Relaxed structures: ZnGaAsS

Biaxial strain was applied to ZnGaAsS in the (0001) plane. Positive strain is tensile. Indices refer to the conventional cell of the ordered crystal (R3m). The atoms and the rest of the lattice relaxed, so that the only stress is the imposed one.

ZnGaAsS (R3m), relaxed in HSE06 (our DFT code):
{"group": "R3m", "cell": {"a": 3.941, "c": 19.248}, "sites": [["As", "3a", 0, 0, 0.8728], ["Ga", "3a", 0, 0, 0.4971], ["S", "3a", 0, 0, 0.375], ["Zn", "3a", 0, 0, 0]]}

ZnGaAsS (R3m), relaxed in PBEsol (Quantum ESPRESSO):
{"group": "R3m", "cell": {"a": 3.908, "c": 19.076}, "sites": [["As", "3a", 0, 0, 0.8734], ["Ga", "3a", 0, 0, 0.4969], ["S", "3a", 0, 0, 0.3741], ["Zn", "3a", 0, 0, 0.0004]]}

ZnGaAsS (R3m), relaxed in r2SCAN+D3(BJ)-ATM (our DFT code):
{"group": "R3m", "cell": {"a": 3.908, "c": 19.084}, "sites": [["As", "3a", 0, 0, 0.1269], ["Ga", "3a", 0, 0, 0.5028], ["S", "3a", 0, 0, 0.6255], ["Zn", "3a", 0, 0, 0]]}

ZnGaAsS (R3m), -1.6% biaxial strain in the (0001) plane, relaxed in HSE06 (our DFT code):
{"group": "R3m", "cell": {"a": 3.878, "c": 19.405}, "sites": [["As", "3a", 0, 0, 0.1266], ["Ga", "3a", 0, 0, 0.5035], ["S", "3a", 0, 0, 0.6245], ["Zn", "3a", 0, 0, 0.0006]]}

ZnGaAsS (R3m), -1.6% biaxial strain in the (0001) plane, relaxed in PBEsol (Quantum ESPRESSO):
{"group": "R3m", "cell": {"a": 3.845, "c": 19.242}, "sites": [["As", "3a", 0, 0, 0.8741], ["Ga", "3a", 0, 0, 0.4962], ["S", "3a", 0, 0, 0.3747], ["Zn", "3a", 0, 0, 0.9998]]}

ZnGaAsS (R3m), -1.6% biaxial strain in the (0001) plane, relaxed in r2SCAN (our DFT code):
{"group": "R3m", "cell": {"a": 3.859, "c": 19.311}, "sites": [["As", "3a", 0, 0, 0.1263], ["Ga", "3a", 0, 0, 0.5034], ["S", "3a", 0, 0, 0.6248], ["Zn", "3a", 0, 0, 0.0007]]}

ZnGaAsS (R3m), -1.6% biaxial strain in the (0001) plane, relaxed in r2SCAN+D3(BJ)-ATM (our DFT code):
{"group": "R3m", "cell": {"a": 3.845, "c": 19.242}, "sites": [["As", "3a", 0, 0, 0.1262], ["Ga", "3a", 0, 0, 0.5035], ["S", "3a", 0, 0, 0.6249], ["Zn", "3a", 0, 0, 0.0006]]}

ZnGaAsS (R3m), -0.8% biaxial strain in the (0001) plane, relaxed in HSE06 (our DFT code):
{"group": "R3m", "cell": {"a": 3.909, "c": 19.325}, "sites": [["As", "3a", 0, 0, 0.1269], ["Ga", "3a", 0, 0, 0.5032], ["S", "3a", 0, 0, 0.6248], ["Zn", "3a", 0, 0, 0.0003]]}

ZnGaAsS (R3m), -0.8% biaxial strain in the (0001) plane, relaxed in PBEsol (Quantum ESPRESSO):
{"group": "R3m", "cell": {"a": 3.877, "c": 19.158}, "sites": [["As", "3a", 0, 0, 0.8738], ["Ga", "3a", 0, 0, 0.4965], ["S", "3a", 0, 0, 0.3744], ["Zn", "3a", 0, 0, 0.0001]]}

ZnGaAsS (R3m), -0.8% biaxial strain in the (0001) plane, relaxed in r2SCAN (our DFT code):
{"group": "R3m", "cell": {"a": 3.891, "c": 19.233}, "sites": [["As", "3a", 0, 0, 0.8734], ["Ga", "3a", 0, 0, 0.4969], ["S", "3a", 0, 0, 0.3749], ["Zn", "3a", 0, 0, 0.9996]]}

ZnGaAsS (R3m), -0.8% biaxial strain in the (0001) plane, relaxed in r2SCAN+D3(BJ)-ATM (our DFT code):
{"group": "R3m", "cell": {"a": 3.876, "c": 19.161}, "sites": [["As", "3a", 0, 0, 0.1266], ["Ga", "3a", 0, 0, 0.5031], ["S", "3a", 0, 0, 0.6252], ["Zn", "3a", 0, 0, 0.0003]]}

ZnGaAsS (R3m), +0.8% biaxial strain in the (0001) plane, relaxed in HSE06 (our DFT code):
{"group": "R3m", "cell": {"a": 3.973, "c": 19.172}, "sites": [["As", "3a", 0, 0, 0.8725], ["Ga", "3a", 0, 0, 0.4974], ["S", "3a", 0, 0, 0.3747], ["Zn", "3a", 0, 0, 0.0002]]}

ZnGaAsS (R3m), +0.8% biaxial strain in the (0001) plane, relaxed in PBEsol (Quantum ESPRESSO):
{"group": "R3m", "cell": {"a": 3.939, "c": 18.996}, "sites": [["As", "3a", 0, 0, 0.8731], ["Ga", "3a", 0, 0, 0.4972], ["S", "3a", 0, 0, 0.3738], ["Zn", "3a", 0, 0, 0.0007]]}

ZnGaAsS (R3m), +0.8% biaxial strain in the (0001) plane, relaxed in r2SCAN (our DFT code):
{"group": "R3m", "cell": {"a": 3.953, "c": 19.082}, "sites": [["As", "3a", 0, 0, 0.1272], ["Ga", "3a", 0, 0, 0.5025], ["S", "3a", 0, 0, 0.6256], ["Zn", "3a", 0, 0, 0.9999]]}

ZnGaAsS (R3m), +0.8% biaxial strain in the (0001) plane, relaxed in r2SCAN+D3(BJ)-ATM (our DFT code):
{"group": "R3m", "cell": {"a": 3.939, "c": 19.007}, "sites": [["As", "3a", 0, 0, 0.1272], ["Ga", "3a", 0, 0, 0.5025], ["S", "3a", 0, 0, 0.6257], ["Zn", "3a", 0, 0, 0.9998]]}

ZnGaAsS (R3m), +1.6% biaxial strain in the (0001) plane, relaxed in HSE06 (our DFT code):
{"group": "R3m", "cell": {"a": 4.004, "c": 19.099}, "sites": [["As", "3a", 0, 0, 0.8722], ["Ga", "3a", 0, 0, 0.4976], ["S", "3a", 0, 0, 0.3745], ["Zn", "3a", 0, 0, 0.0005]]}

ZnGaAsS (R3m), +1.6% biaxial strain in the (0001) plane, relaxed in PBEsol (Quantum ESPRESSO):
{"group": "R3m", "cell": {"a": 3.97, "c": 18.918}, "sites": [["As", "3a", 0, 0, 0.8728], ["Ga", "3a", 0, 0, 0.4975], ["S", "3a", 0, 0, 0.3736], ["Zn", "3a", 0, 0, 0.0009]]}

ZnGaAsS (R3m), +1.6% biaxial strain in the (0001) plane, relaxed in r2SCAN (our DFT code):
{"group": "R3m", "cell": {"a": 3.985, "c": 19.01}, "sites": [["As", "3a", 0, 0, 0.8725], ["Ga", "3a", 0, 0, 0.4978], ["S", "3a", 0, 0, 0.3741], ["Zn", "3a", 0, 0, 0.0004]]}

ZnGaAsS (R3m), +1.6% biaxial strain in the (0001) plane, relaxed in r2SCAN+D3(BJ)-ATM (our DFT code):
{"group": "R3m", "cell": {"a": 3.97, "c": 18.933}, "sites": [["As", "3a", 0, 0, 0.1275], ["Ga", "3a", 0, 0, 0.5022], ["S", "3a", 0, 0, 0.626], ["Zn", "3a", 0, 0, 0.9995]]}

ZnGaAsS (R3m), +1.6% biaxial strain in the (0001) plane, other dimensions held, relaxed in HSE06 (our DFT code):
{"group": "R3m", "cell": {"a": 4.004, "c": 19.248}, "sites": [["As", "3a", 0, 0, 0.8723], ["Ga", "3a", 0, 0, 0.4975], ["S", "3a", 0, 0, 0.3748], ["Zn", "3a", 0, 0, 0.0002]]}

ZnGaAsS (R3m), +1.6% biaxial strain in the (0001) plane, other dimensions held, relaxed in PBEsol (Quantum ESPRESSO):
{"group": "R3m", "cell": {"a": 3.97, "c": 19.076}, "sites": [["As", "3a", 0, 0, 0.873], ["Ga", "3a", 0, 0, 0.4973], ["S", "3a", 0, 0, 0.3739], ["Zn", "3a", 0, 0, 0.0006]]}

ZnGaAsS (R3m), +1.6% biaxial strain in the (0001) plane, other dimensions held, relaxed in r2SCAN (our DFT code):
{"group": "R3m", "cell": {"a": 3.985, "c": 19.157}, "sites": [["As", "3a", 0, 0, 0.8726], ["Ga", "3a", 0, 0, 0.4976], ["S", "3a", 0, 0, 0.3744], ["Zn", "3a", 0, 0, 0.0001]]}

ZnGaAsS (R3m), +1.6% biaxial strain in the (0001) plane, other dimensions held, relaxed in r2SCAN+D3(BJ)-ATM (our DFT code):
{"group": "R3m", "cell": {"a": 3.97, "c": 19.083}, "sites": [["As", "3a", 0, 0, 0.1273], ["Ga", "3a", 0, 0, 0.5024], ["S", "3a", 0, 0, 0.6257], ["Zn", "3a", 0, 0, 0.9998]]}
